Relaxed structures from a DFT study of interstitial O near the interface of amorphous Al2O3 on amorphous InGa3Zn2O8

They can include metastable forms and reference structures, such as a clean host or a free molecule. Learned potentials proposed many of the starting structures, and made any amorphous part.

A periodic cell (Al52Ga30In10O159Zn20, charge +1, net moment 1 μB), relaxed in HSE06:
271
Lattice="11 0 0 0 11 0 0 0 25.3497" pbc="T T T"
Ga 8.348 3.907 0.214
O 7.84 9.37 0.212
O 0.259 9.909 0.267
In 2.527 3.898 0.364
Zn 3.59 0.686 0.643
Zn 7.452 0.291 0.665
O 5.616 7.194 0.74
Ga 5.533 5.241 0.935
Ga 9.559 9.108 0.901
Ga 3.397 7.323 0.981
O 3.672 5.461 1.108
O 5.778 3.18 1.189
O 8.906 5.471 1.161
In 10.92 6.192 1.17
O 1.478 7.715 1.193
O 2.944 2.306 1.641
O 8.992 2.852 1.598
Zn 10.939 2.904 1.622
O 0.329 1.011 1.722
O 3.279 10.139 1.737
Zn 1.433 9.747 1.861
O 6.272 0.353 2.208
O 8.966 10.534 2.152
O 0.698 4.529 2.337
O 9.849 7.798 2.282
Ga 6.041 2.102 2.61
O 3.891 7.812 2.744
O 5.963 5.498 2.782
Zn 8.271 6.407 2.777
Ga 10.258 0.43 3.114
O 7.229 7.995 3.115
Zn 8.689 3.68 3.264
Ga 5.586 7.282 3.278
Ga 2.802 1.987 3.416
Ga 3.833 9.88 3.45
In 7.279 10.002 3.48
O 0.371 9.897 3.568
O 4.621 2.511 3.832
O 7.262 2.484 3.937
Zn 4.728 4.557 3.876
Ga 10.666 8.175 3.877
O 2.85 0.348 4.142
Ga 1.27 4.761 4.053
O 0.856 6.755 4.093
O 9.966 1.858 4.306
O 8.635 5.228 4.34
Zn 2.774 7.138 4.282
O 5.401 9.751 4.386
O 1.757 2.928 4.55
O 3.062 5.211 4.631
O 2.935 8.915 5.004
O 8.576 10.708 4.975
O 5.108 7.201 5.116
Zn 1.581 10.333 5.134
Ga 8.248 1.544 5.212
O 9.965 8.118 5.542
Ga 5.365 2.397 5.558
O 5.761 4.209 5.619
O 0.527 4.651 5.804
Zn 10.663 2.894 5.885
Ga 4.591 8.829 5.942
O 6.593 1.167 6.122
Zn 0.063 6.523 6.12
In 7.658 4.885 6.156
Zn 4.76 5.889 6.414
O 8.682 2.912 6.529
In 2.41 3.837 6.532
In 9.128 9.611 6.721
O 0.578 10.286 6.736
O 3.96 2.381 6.754
O 4.518 10.402 6.988
O 9.356 5.881 7.105
O 7.115 9.178 7.256
O 1.403 7.105 7.382
Ga 6.28 10.796 7.366
O 0.9 2.48 7.481
O 6.358 5.952 7.593
O 3.623 5.073 7.737
Zn 1.461 0.614 7.797
O 4.259 7.994 7.754
Ga 0.856 8.743 7.825
O 8.906 0.27 8.111
O 9.801 5.437 8.238
Ga 4.41 1.873 8.462
In 8.012 2.184 8.53
O 10.103 8.74 8.464
O 6.102 1.131 8.7
Zn 2.859 6.696 8.706
Ga 3.861 9.73 8.666
In 6.196 7.793 8.766
O 3.125 0.676 8.878
Ga 5.397 4.801 8.92
O 2.056 9.434 8.972
O 7.07 3.955 9.081
Ga 0.341 2.733 9.271
O 9.606 3.127 9.647
O 4.444 3.272 9.633
O 5.474 9.655 9.629
O 0.266 0.851 9.726
Ga 9.59 10.945 9.836
O 1.576 3.949 9.882
Zn 8.57 4.964 9.861
O 4.88 6.278 9.945
O 7.796 7.209 9.929
Ga 9.502 7.878 9.965
Zn 1.946 0.018 10.387
Zn 6.272 0.196 10.583
O 8.185 0.963 10.599
O 2.089 6.895 10.62
O 9.989 6.282 10.703
Ga 3.068 3.334 10.846
O 9.783 9.466 10.996
In 0.738 5.388 11.252
O 3.005 9.777 11.363
O 2.438 1.733 11.514
In 9.183 2.5 11.757
Ga 4.462 6.362 11.758
Zn 7.889 6.421 11.886
Ga 2.201 8.26 11.898
O 3.585 4.66 12.032
O 5.313 1.02 12.066
O 10.966 3.531 12.107
O 8.176 4.459 12.054
O 6.079 6.982 12.399
Zn 3.704 0.114 12.569
O 10.32 0.999 12.84
Ga 1.095 1.512 12.816
Ga 9.885 9.135 12.871
O 3.496 7.442 12.975
O 8.481 7.931 13.017
O 0.634 8.318 12.998
O 0.712 5.63 13.337
Ga 6.193 1.854 13.408
O 1.994 0.039 13.527
O 8.043 2.103 13.602
O 6.017 3.672 13.647
Ga 6.712 8.306 13.568
Zn 4.138 4.14 13.776
Al 7.833 4.104 13.788
O 6.532 10.093 13.798
Al 0.166 4.054 13.875
O 1.383 2.775 14.049
Al 0.727 7.066 14.295
O 9.732 10.024 14.476
Ga 9.465 0.926 14.616
O 9.525 4.024 14.576
O 7.513 5.628 14.752
Al 3.76 7.505 14.821
O 4.226 5.715 15.011
O 5.528 1.39 15.125
O 5.786 7.631 15.1
O 3.42 9.304 15.097
Al 2.054 10.471 15.166
O 2.118 6.828 15.291
O 10.348 7.284 15.333
Al 6.478 10.873 15.347
O 3.325 3.449 15.514
Al 5.901 5.804 15.615
Al 8.78 6.507 15.729
Al 1.518 2.519 15.824
O 8.076 0.398 15.917
O 10.565 1.918 15.879
O 0.844 4.299 15.854
Al 2.553 5.144 15.855
Al 9.993 8.991 15.973
O 0.728 9.648 16.042
O 2.337 0.963 16.053
O 8.301 8.228 16.101
Al 4.824 2.72 16.178
Al 9.851 3.575 16.374
O 5.869 4.142 16.465
O 5.777 9.81 16.536
Al 6.635 8.224 16.748
Al 4.115 9.35 16.747
O 9.044 5.191 16.917
O 8.162 2.885 16.967
O 4.111 7.641 17.02
O 6.757 6.381 17.16
Al 7.381 4.434 17.358
Al 8.048 1.227 17.486
O 2.644 5.306 17.6
O 2.961 10.204 17.639
O 4.396 1.965 17.669
O 1.633 2.584 17.762
Al 1.216 9.631 17.772
Al 2.772 1.036 17.911
Al 2.936 6.975 18.145
O 10.274 9.13 18.09
O 10.416 3.489 18.186
O 1.483 7.967 18.241
O 6.623 0.629 18.334
Al 1.276 4.346 18.344
O 9.459 0.831 18.473
Al 0.018 1.82 18.519
O 6.925 8.538 18.474
O 0.992 0.227 18.57
O 0.212 5.743 18.596
Al 9.555 5.075 18.945
Al 7.339 6.838 18.931
Al 10.839 7.448 18.953
O 7.594 4.8 19.077
O 9.085 6.878 19.07
Al 5.226 1.565 19.213
Al 9.55 10.263 19.329
Al 6.465 10.07 19.387
O 4.807 9.368 19.641
O 3.489 0.945 19.663
O 3.55 6.802 19.77
O 6.049 2.924 20.13
O 1.977 4.255 20.064
O 6.051 6.452 20.093
O 0.568 1.911 20.232
O 8.057 10.094 20.212
Al 1.076 0.165 20.461
Al 6.229 4.712 20.521
O 5.807 0.475 20.623
Al 4.993 7.845 20.625
O 2.189 9.754 20.587
O 9.862 4.714 20.669
O 0.265 7.512 20.674
Al 3.865 10.48 20.666
Al 3.027 5.506 20.818
O 10.533 10.334 20.755
Al 1.394 3.041 21.233
O 4.454 4.612 21.393
Al 6.662 1.83 21.472
Al 0.124 5.838 21.519
Al 1.809 8.158 21.523
O 6.33 8.615 21.596
O 1.878 6.26 21.915
O 3.673 8.2 21.877
Al 7.697 9.587 21.873
O 8.334 2.356 21.971
O 7.263 4.887 22.03
Al 8.95 4.225 22.137
O 2.766 2.451 22.243
O 1.086 0.417 22.258
O 0.495 3.989 22.376
O 3.997 10.938 22.474
Al 4.218 3.382 22.641
Al 10.711 10.186 22.57
O 9.182 9.067 22.7
O 7.196 0.104 22.846
O 5.705 2.449 22.838
O 9.866 6.039 22.761
Al 2.559 0.824 23.024
O 0.898 8.842 23.029
Al 6.643 5.775 23.437
Al 8.521 1.366 23.454
O 5.077 6.412 23.462
Al 9.316 7.484 23.52
Al 4.273 7.925 23.48
Al 5.463 10.807 23.498
O 10.024 0.485 23.86
O 9.314 3.783 23.937
Al 0.077 3.976 24.043
O 7.651 7.118 24.024
O 5.443 9.152 24.139
O 4.107 3.475 24.401
O 2.94 8.028 24.64
O 2.143 0.555 24.679
Al 5.764 2.596 24.753
O 6.683 4.586 24.821
Al 1.111 8.405 24.771
O 5.197 0.853 24.9
O 7.583 1.923 24.862
O 0.563 2.606 25.046
O 0.959 5.154 24.994
O 10.326 7.718 24.966
Al 6.633 8.188 25.046
Al 0.429 0.765 25.194

A periodic cell (Al52Ga30In10O159Zn20, charge +1, net moment 1 μB), relaxed in HSE06:
271
Lattice="11 0 0 0 11 0 0 0 25.3497" pbc="T T T"
Ga 8.357 3.88 0.23
O 7.854 9.382 0.208
O 0.244 9.918 0.257
In 2.548 3.933 0.371
Zn 3.592 0.737 0.647
Zn 7.485 0.304 0.689
Ga 5.568 5.249 0.949
O 5.833 7.181 0.907
Ga 9.559 9.102 0.912
Ga 3.233 7.321 1.025
O 3.7 5.508 1.088
O 5.759 3.179 1.19
O 8.886 5.442 1.216
In 10.88 6.175 1.169
O 1.396 7.691 1.196
O 9.024 2.829 1.606
Zn 10.978 2.89 1.64
O 0.332 0.975 1.735
O 2.905 2.344 1.661
O 3.266 10.169 1.713
Zn 1.396 10.058 1.866
O 8.956 10.547 2.141
O 6.279 0.376 2.211
O 9.838 7.8 2.303
O 0.677 4.539 2.368
Ga 6.043 2.123 2.623
O 3.882 7.84 2.702
O 5.98 5.453 2.809
Zn 8.288 6.416 2.835
Ga 10.206 0.447 3.148
Ga 5.607 7.278 3.112
Zn 8.736 3.686 3.272
O 7.26 7.987 3.257
Ga 2.797 2.045 3.447
Ga 3.823 9.894 3.423
In 7.272 10.01 3.48
O 0.355 9.937 3.581
O 4.62 2.53 3.849
O 7.274 2.52 3.93
Zn 4.754 4.585 3.948
Ga 10.723 8.188 3.859
O 2.832 0.376 4.098
Ga 1.244 4.804 4.083
O 0.91 6.782 4.115
O 9.966 1.914 4.29
Zn 2.855 7.137 4.311
O 8.705 5.229 4.395
O 5.39 9.796 4.365
O 1.72 2.954 4.588
O 3.051 5.191 4.66
O 8.627 10.743 4.92
O 5.036 7.198 5.023
O 2.94 8.948 4.985
Zn 1.595 10.359 5.118
Ga 8.248 1.567 5.207
O 10.035 8.16 5.543
Ga 5.365 2.394 5.574
O 5.792 4.196 5.666
O 0.492 4.71 5.845
Zn 10.674 2.92 5.892
Ga 4.616 8.845 5.895
O 6.596 1.147 6.086
In 7.712 4.855 6.176
Zn 0.081 6.572 6.161
Zn 4.824 5.949 6.42
O 8.696 2.89 6.528
In 2.43 3.885 6.537
In 9.157 9.648 6.681
O 0.651 10.341 6.747
O 3.948 2.377 6.756
O 4.56 10.404 6.975
O 7.164 9.172 7.238
Ga 6.327 10.793 7.362
O 0.922 2.527 7.477
O 1.406 7.152 7.454
O 6.419 5.965 7.575
O 3.666 5.101 7.725
O 9.665 6.538 7.731
O 4.323 7.993 7.71
Zn 1.54 0.693 7.752
O 9.106 5.376 7.838
Ga 0.904 8.821 7.845
O 8.887 0.304 8.034
Ga 4.435 1.874 8.458
In 8.03 2.187 8.543
O 10.162 9.009 8.557
Ga 3.918 9.728 8.643
O 6.12 1.13 8.688
Zn 2.929 6.738 8.698
In 6.248 7.787 8.765
O 3.156 0.666 8.87
Ga 5.431 4.795 8.917
O 2.145 9.377 9.018
O 7.077 3.939 9.126
Ga 0.363 2.72 9.277
O 9.633 3.147 9.623
O 4.455 3.27 9.628
O 5.523 9.649 9.614
O 0.29 0.831 9.685
Ga 9.642 10.839 9.726
O 1.608 3.933 9.874
Zn 8.652 4.956 9.876
O 4.917 6.285 9.91
Ga 9.568 7.841 9.894
O 7.844 7.215 9.957
Zn 1.969 10.998 10.366
O 8.25 0.918 10.542
O 10.161 6.226 10.471
Zn 6.324 0.193 10.576
O 2.304 6.871 10.724
Ga 3.09 3.308 10.847
O 9.782 9.415 11.009
In 0.827 5.379 11.256
O 3.027 9.793 11.393
O 2.447 1.714 11.514
In 9.2 2.465 11.727
Ga 4.3 6.413 11.689
Zn 7.728 6.426 11.843
O 5.337 1.035 12.04
O 8.205 4.505 12.031
O 3.548 4.653 12.029
Ga 2.203 8.312 11.973
O 10.97 3.525 12.085
O 5.954 7.026 12.357
Zn 3.727 0.139 12.574
Ga 1.106 1.497 12.822
O 10.33 1.003 12.852
Ga 9.829 9.089 12.859
O 8.416 7.891 13.014
O 0.608 8.299 13
O 3.45 7.456 13.054
O 0.723 5.616 13.334
Ga 6.196 1.877 13.392
O 2.01 0.035 13.538
Ga 6.644 8.303 13.543
O 8.048 2.117 13.561
O 6.025 3.694 13.622
Al 0.153 4.04 13.847
Al 7.846 4.123 13.757
Zn 4.154 4.181 13.769
O 6.497 10.092 13.788
O 1.371 2.771 14.052
Al 0.73 7.05 14.298
O 9.712 10.007 14.456
Ga 9.47 0.918 14.607
O 9.526 4.029 14.568
O 7.504 5.627 14.747
Al 3.743 7.503 14.873
O 4.217 5.714 15.041
O 5.524 1.402 15.106
O 5.78 7.629 15.109
O 3.408 9.307 15.126
Al 2.049 10.472 15.178
O 2.096 6.816 15.33
O 10.339 7.278 15.315
Al 6.463 10.878 15.333
O 3.317 3.447 15.509
Al 5.899 5.802 15.619
Al 8.773 6.505 15.717
Al 1.506 2.515 15.828
O 8.066 0.406 15.898
O 10.558 1.912 15.878
O 0.833 4.288 15.878
Al 2.545 5.13 15.871
Al 9.987 8.984 15.952
O 0.711 9.655 16.047
O 2.329 0.962 16.064
O 8.305 8.225 16.109
Al 4.816 2.721 16.172
Al 9.859 3.581 16.371
O 5.869 4.136 16.464
O 5.774 9.818 16.536
Al 6.636 8.229 16.74
Al 4.112 9.359 16.766
O 9.042 5.194 16.914
O 8.167 2.886 16.966
O 4.099 7.644 17.024
O 6.752 6.382 17.163
Al 7.382 4.432 17.356
Al 8.051 1.228 17.475
O 2.644 5.298 17.616
O 4.392 1.961 17.664
O 2.954 10.205 17.659
O 1.627 2.578 17.774
Al 1.202 9.629 17.779
Al 2.764 1.037 17.919
O 10.273 9.127 18.11
O 10.411 3.488 18.195
Al 2.927 6.973 18.152
O 1.477 7.966 18.245
O 6.625 0.637 18.332
Al 1.269 4.342 18.351
O 9.452 0.825 18.475
Al 0.012 1.817 18.532
O 6.92 8.545 18.468
O 0.987 0.223 18.584
O 0.209 5.742 18.611
Al 7.334 6.843 18.927
Al 9.549 5.073 18.953
Al 10.834 7.45 18.962
O 7.588 4.8 19.078
O 9.08 6.876 19.079
Al 5.222 1.576 19.209
Al 9.543 10.259 19.339
Al 6.465 10.081 19.375
O 3.487 0.954 19.668
O 4.816 9.371 19.666
O 3.543 6.81 19.779
O 6.029 2.94 20.135
O 1.979 4.252 20.073
O 6.049 6.463 20.098
O 0.565 1.906 20.244
O 8.045 10.084 20.221
Al 1.079 0.158 20.472
Al 6.229 4.724 20.526
O 5.803 0.487 20.622
Al 4.988 7.848 20.647
O 2.205 9.753 20.614
O 9.855 4.71 20.677
O 0.266 7.513 20.683
Al 3.876 10.499 20.675
Al 3.02 5.512 20.826
O 10.531 10.334 20.761
Al 1.396 3.037 21.24
O 4.454 4.644 21.426
Al 6.646 1.845 21.474
Al 0.121 5.836 21.519
Al 1.81 8.152 21.543
O 6.314 8.6 21.648
O 1.869 6.252 21.927
O 3.675 8.157 21.916
Al 7.683 9.579 21.884
O 8.319 2.359 21.977
O 7.254 4.899 22.039
Al 8.943 4.235 22.149
O 2.773 2.444 22.244
O 1.087 0.409 22.271
O 0.496 3.981 22.385
O 4.005 10.925 22.491
Al 4.213 3.388 22.648
Al 10.706 10.178 22.57
O 9.178 9.067 22.695
O 5.705 2.467 22.843
O 9.867 6.039 22.761
O 7.183 0.093 22.861
Al 2.564 0.819 23.033
O 0.888 8.835 23.044
Al 8.5 1.354 23.45
Al 6.646 5.771 23.464
Al 9.316 7.487 23.513
Al 4.264 7.923 23.531
Al 5.462 10.786 23.532
O 5.088 6.422 23.62
O 10.011 0.486 23.846
O 9.31 3.801 23.945
Al 0.073 3.968 24.049
O 7.661 7.115 24.022
O 5.437 9.139 24.202
O 4.101 3.48 24.406
O 2.133 0.572 24.689
O 2.917 8.045 24.675
Al 5.767 2.606 24.756
O 6.697 4.566 24.83
Al 1.082 8.416 24.798
O 5.188 0.868 24.9
O 7.588 1.924 24.869
O 0.957 5.14 25.008
O 10.301 7.717 24.973
O 0.529 2.596 25.055
Al 6.663 8.174 25.073
Al 0.402 0.774 25.159

A periodic cell (Al52Ga30In10O159Zn20), relaxed in HSE06:
271
Lattice="11 0 0 0 11 0 0 0 25.3497" pbc="T T T"
Ga 8.36 3.907 0.211
O 7.853 9.338 0.207
O 0.271 9.866 0.25
In 2.52 3.875 0.388
Zn 7.519 0.28 0.681
Zn 3.579 0.677 0.666
O 5.598 7.173 0.692
Ga 5.537 5.223 0.931
Ga 9.57 9.048 0.908
Ga 3.427 7.304 0.97
O 3.679 5.438 1.113
O 5.781 3.167 1.19
O 8.923 5.455 1.16
In 10.955 6.158 1.236
O 1.498 7.681 1.162
O 8.982 2.827 1.582
Zn 10.931 2.851 1.642
O 0.351 0.964 1.682
O 2.964 2.3 1.679
O 3.279 10.116 1.737
Zn 1.445 9.65 1.852
O 8.97 10.5 2.122
O 6.284 0.34 2.189
O 9.86 7.765 2.32
O 0.717 4.457 2.354
Ga 6.044 2.083 2.61
O 3.916 7.803 2.731
O 5.987 5.508 2.763
Zn 8.288 6.384 2.797
Ga 10.308 0.34 3.062
O 7.234 7.982 3.104
Zn 8.688 3.669 3.248
Ga 5.595 7.281 3.299
Ga 2.825 2.019 3.463
Ga 3.834 9.882 3.451
In 7.275 9.986 3.466
O 0.376 9.807 3.555
O 7.287 2.435 3.929
O 4.657 2.534 3.863
Zn 4.76 4.572 3.868
O 0.954 6.72 3.882
Ga 10.707 8.06 3.947
O 2.849 0.356 4.131
Ga 1.252 4.821 4.081
O 10.039 1.768 4.206
O 8.7 5.2 4.324
Zn 2.81 7.124 4.29
O 5.401 9.761 4.389
O 1.742 2.935 4.594
O 3.097 5.184 4.653
O 2.925 8.919 4.989
O 8.588 10.632 4.965
Ga 8.353 1.485 5.147
O 5.079 7.225 5.12
Zn 1.566 10.338 5.096
Ga 5.511 2.496 5.563
O 5.918 4.306 5.559
O 10.031 7.998 5.623
Zn 10.812 2.835 5.779
O 0.544 4.695 5.835
Ga 4.56 8.851 5.959
O 6.69 1.213 6.142
In 7.835 4.865 6.248
O 8.902 2.765 6.421
Zn 4.853 5.862 6.393
In 2.457 3.875 6.53
Zn 10.748 6.329 6.594
In 9.115 9.531 6.711
O 0.573 10.306 6.69
O 4.092 2.487 6.755
O 4.503 10.471 6.953
O 7.084 9.205 7.244
Ga 6.266 10.829 7.309
O 1.005 2.461 7.463
O 9.181 5.706 7.483
O 1.332 7.081 7.479
O 3.62 5.141 7.732
O 6.25 6.08 7.725
Zn 1.55 0.587 7.78
O 4.19 8.102 7.762
Ga 0.86 8.771 7.779
O 8.999 0.171 8.129
O 6.905 3.676 8.162
In 8.167 2.048 8.368
Ga 4.53 1.97 8.463
O 10.124 8.772 8.461
O 6.158 1.095 8.714
Zn 2.865 6.776 8.715
Ga 3.863 9.833 8.657
In 6.165 7.88 8.801
O 3.216 0.79 8.914
O 2.024 9.629 8.873
Ga 5.27 4.968 8.951
Ga 0.366 2.765 9.209
Zn 8.875 5.162 9.267
O 9.61 3.217 9.469
O 7.059 4.3 9.496
O 4.488 3.357 9.664
O 5.427 9.686 9.677
O 0.279 0.932 9.77
O 1.594 3.987 9.848
Ga 9.493 7.94 9.949
Ga 9.659 10.952 9.87
O 4.705 6.425 9.987
O 7.76 7.423 10.031
Zn 1.976 0.127 10.383
O 10.032 6.264 10.436
Zn 6.288 0.227 10.563
O 8.239 1.01 10.559
O 2.008 7 10.636
Ga 3.072 3.378 10.835
O 9.851 9.483 11.026
In 0.738 5.444 11.196
O 2.955 9.828 11.362
O 2.459 1.8 11.569
In 9.116 2.603 11.662
Zn 7.847 6.331 11.747
Ga 4.424 6.408 11.805
Ga 2.17 8.318 11.934
O 10.947 3.567 11.982
O 5.334 1.018 12.072
O 3.538 4.703 12.05
O 8.211 4.469 12.168
O 6.076 6.903 12.433
Zn 3.702 0.144 12.562
O 10.304 1.111 12.843
Ga 1.09 1.556 12.844
Ga 9.862 9.098 12.886
O 3.475 7.491 13.006
O 8.499 7.854 12.986
O 0.627 8.334 13.051
O 0.616 5.648 13.311
Ga 6.19 1.862 13.421
O 1.99 0.087 13.543
O 8.031 2.113 13.617
Ga 6.742 8.242 13.56
O 5.994 3.67 13.685
Al 0.045 4.056 13.705
Al 7.822 4.093 13.846
Zn 4.123 4.153 13.775
O 6.56 10.035 13.795
O 1.286 2.869 14.081
Al 0.706 7.053 14.314
O 9.722 10.036 14.46
Ga 9.45 0.953 14.594
O 9.542 4.024 14.613
O 7.51 5.607 14.808
Al 3.748 7.504 14.852
O 4.222 5.713 15.029
O 5.522 1.361 15.123
O 5.786 7.616 15.108
O 3.394 9.309 15.104
Al 2.035 10.483 15.172
O 2.103 6.785 15.289
Al 6.488 10.845 15.328
O 10.339 7.285 15.363
O 3.317 3.434 15.502
Al 5.893 5.794 15.636
Al 8.774 6.502 15.762
O 8.077 0.386 15.912
O 10.559 1.908 15.896
Al 1.466 2.52 15.855
Al 2.575 5.124 15.895
Al 9.977 9.003 15.97
O 0.709 9.658 16.048
O 2.318 0.975 16.053
O 0.881 4.283 16.126
O 8.289 8.229 16.101
Al 4.817 2.702 16.172
Al 9.869 3.569 16.406
O 5.854 4.128 16.486
O 5.77 9.806 16.53
Al 6.622 8.219 16.75
Al 4.106 9.367 16.746
O 9.041 5.179 16.942
O 8.155 2.872 16.959
O 4.096 7.654 17.007
O 6.748 6.377 17.178
Al 7.376 4.417 17.367
Al 8.047 1.214 17.483
O 2.709 5.311 17.633
O 2.944 10.209 17.637
O 4.391 1.948 17.666
O 1.623 2.533 17.814
Al 1.2 9.624 17.778
Al 2.763 1.034 17.924
O 10.263 9.115 18.094
O 10.386 3.461 18.222
Al 1.25 4.348 18.232
Al 2.943 6.984 18.156
O 1.481 7.961 18.236
O 6.622 0.614 18.333
O 9.449 0.817 18.483
O 6.92 8.532 18.475
O 0.968 0.199 18.601
Al 0.012 1.807 18.561
O 0.197 5.739 18.567
Al 7.333 6.831 18.939
Al 10.834 7.433 18.95
Al 9.552 5.061 18.954
O 7.588 4.784 19.085
O 9.077 6.867 19.086
Al 5.225 1.547 19.211
Al 9.551 10.25 19.337
Al 6.464 10.059 19.397
O 4.802 9.356 19.636
O 3.493 0.927 19.666
O 3.548 6.811 19.782
O 1.943 4.258 20.032
O 6.05 2.906 20.126
O 6.042 6.436 20.094
O 8.058 10.08 20.217
O 0.551 1.882 20.273
Al 1.066 0.138 20.484
Al 6.224 4.694 20.518
O 5.812 0.46 20.622
Al 4.989 7.833 20.628
O 2.185 9.732 20.585
O 9.866 4.698 20.674
O 0.274 7.484 20.667
Al 3.858 10.459 20.67
Al 3.016 5.482 20.788
O 10.524 10.306 20.772
Al 1.393 3.049 21.214
O 4.441 4.585 21.371
Al 6.659 1.816 21.473
Al 0.135 5.815 21.522
Al 1.815 8.134 21.52
O 6.335 8.601 21.581
O 1.893 6.243 21.912
O 3.677 8.21 21.877
Al 7.699 9.57 21.878
O 8.333 2.34 21.97
O 7.263 4.867 22.024
Al 8.952 4.213 22.139
O 2.758 2.44 22.233
O 1.092 0.368 22.28
O 0.508 3.989 22.382
O 4 10.931 22.469
Al 4.208 3.373 22.641
Al 10.709 10.151 22.585
O 9.177 9.041 22.71
O 7.194 0.088 22.844
O 5.7 2.441 22.834
O 9.867 6.022 22.757
Al 2.563 0.817 23.026
O 0.89 8.795 23.025
Al 6.641 5.755 23.43
O 5.076 6.39 23.411
Al 8.52 1.347 23.451
Al 9.318 7.458 23.532
Al 4.282 7.907 23.472
Al 5.459 10.8 23.505
O 10.021 0.461 23.859
O 9.319 3.766 23.932
O 7.648 7.095 24.017
Al 0.085 3.961 24.051
O 5.453 9.138 24.124
O 4.099 3.463 24.402
O 2.953 8.006 24.626
O 2.157 0.546 24.68
Al 5.759 2.577 24.755
O 6.686 4.57 24.816
Al 1.115 8.358 24.763
O 5.172 0.847 24.895
O 7.578 1.895 24.855
O 0.566 2.583 25.043
O 0.959 5.136 25.013
O 10.324 7.676 24.98
Al 6.64 8.176 25.037
Al 0.441 0.732 25.185
